Relaxed structures: I4/mmm Sr4As2O(001) on R-3c Ga2O3(10-11)

2 cells of Sr4As2O(001) on 2 of Ga2O3(10-11), with [010] along [1-210]; the film is strained by +3.0% and −2.9% in the plane and +0.2% along its normal. The learned potential PET-MAD placed the film on the substrate, for up to three pairs of terminations. DFT then relaxed up to 6 Å on each side of the interface, with the rest of the substrate held and the rest of the film rigid, and the same atoms of each slab alone.

The strained slab of I4/mmm Sr4As2O(001) alone (12 As, 6 O and 24 Sr atoms), relaxed in r2SCAN+rVV10:
42
Lattice="4.9855 0 0 0 9.3991 0 0 0 35.84" pbc="T T F"
Sr 4.185 4.021 6.999
Sr 4.185 8.721 6.999
As 1.69 1.67 7.505
As 1.69 6.369 7.505
O 4.184 4.02 9.567
O 4.184 8.72 9.567
Sr 4.183 1.67 9.733
Sr 1.691 4.019 9.679
Sr 4.183 6.37 9.733
Sr 1.691 8.719 9.679
As 1.691 1.67 11.97
As 1.691 6.37 11.97
Sr 4.184 4.02 12.578
Sr 4.184 8.72 12.578
Sr 1.691 1.67 15.084
Sr 1.691 6.37 15.084
As 4.184 4.02 15.692
As 4.184 8.72 15.692
O 1.692 1.67 17.915
Sr 4.184 1.67 17.916
Sr 1.692 4.02 17.915
O 1.692 6.37 17.915
Sr 4.184 6.37 17.916
Sr 1.692 8.72 17.915
As 4.184 4.02 20.139
As 4.184 8.72 20.139
Sr 1.691 1.67 20.746
Sr 1.691 6.37 20.746
Sr 4.184 4.02 23.252
Sr 4.184 8.72 23.252
As 1.692 1.671 23.86
As 1.692 6.37 23.86
Sr 4.181 1.67 26.098
Sr 4.181 6.37 26.098
Sr 1.689 4.019 26.154
Sr 1.689 8.718 26.154
O 4.185 4.019 26.269
O 4.185 8.718 26.269
As 1.688 1.665 28.328
As 1.688 6.365 28.328
Sr 4.186 4.027 28.862
Sr 4.186 8.727 28.862
